Relaxed structures: Ni(001) on Nb2O5(110) (B-type pentoxide structure)

The metal film is strained to fit the substrate, and the learned potential PET-MAD placed it. DFT then relaxed the substrate's upper half and the film's two nearest planes, with the rest of the film rigid.

The substrate's slab alone (8 Nb and 20 O atoms), relaxed in r2SCAN+rVV10:
28
Lattice="5.5486 0 0 -1.6601 6.6307 0 0 0 26.0692" pbc="T T F"
O -0.349 4.59 5.5
O 0.239 0.98 5.635
Nb 0.198 2.82 6.123
O 2.701 0.565 6.574
O 1.877 3.055 6.653
Nb -0.657 6.073 6.728
O 4.564 2.692 7.504
O 3.436 5.454 7.614
Nb 2.927 1.779 7.975
O 0.596 5.135 8.111
O 1.062 0.92 8.455
O 3.86 0.566 9.093
O 2.501 3.235 9.247
Nb 2.033 5.09 9.238
Nb 0.161 1.072 10.203
O -0.207 2.877 10.216
O 3.901 5.551 10.235
O 1.152 5.213 10.954
O 1.628 0.997 11.316
Nb -0.716 4.404 11.419
O 4.346 0.672 11.787
O 3.212 3.457 11.886
Nb 2.87 0.073 12.669
O 0.334 3.102 12.764
O -0.51 5.585 12.83
Nb 2.019 3.324 13.265
O 1.968 5.167 13.756
O 2.572 1.555 13.894

The strained film alone (24 Ni atoms), relaxed in r2SCAN+rVV10:
24
Lattice="5.5486 0 0 -1.6601 6.6307 0 0 0 26.0692" pbc="T T F"
Ni 1.275 0.971 15.783
Ni 4.697 2.076 15.783
Ni 2.571 3.181 15.783
Ni 0.445 4.286 15.783
Ni 3.867 5.391 15.783
Ni 1.741 6.496 15.783
Ni 5.112 0.418 17.433
Ni 2.986 1.523 17.433
Ni 0.86 2.628 17.433
Ni 4.282 3.733 17.433
Ni 2.156 4.838 17.433
Ni 0.03 5.943 17.433
Ni 1.274 0.969 19.176
Ni 4.696 2.074 19.176
Ni 2.57 3.18 19.176
Ni 0.444 4.285 19.176
Ni 3.866 5.39 19.176
Ni 1.74 6.495 19.176
Ni 5.111 0.417 20.91
Ni 2.985 1.522 20.91
Ni 0.859 2.627 20.91
Ni 4.281 3.732 20.91
Ni 2.155 4.837 20.91
Ni 0.029 5.942 20.91
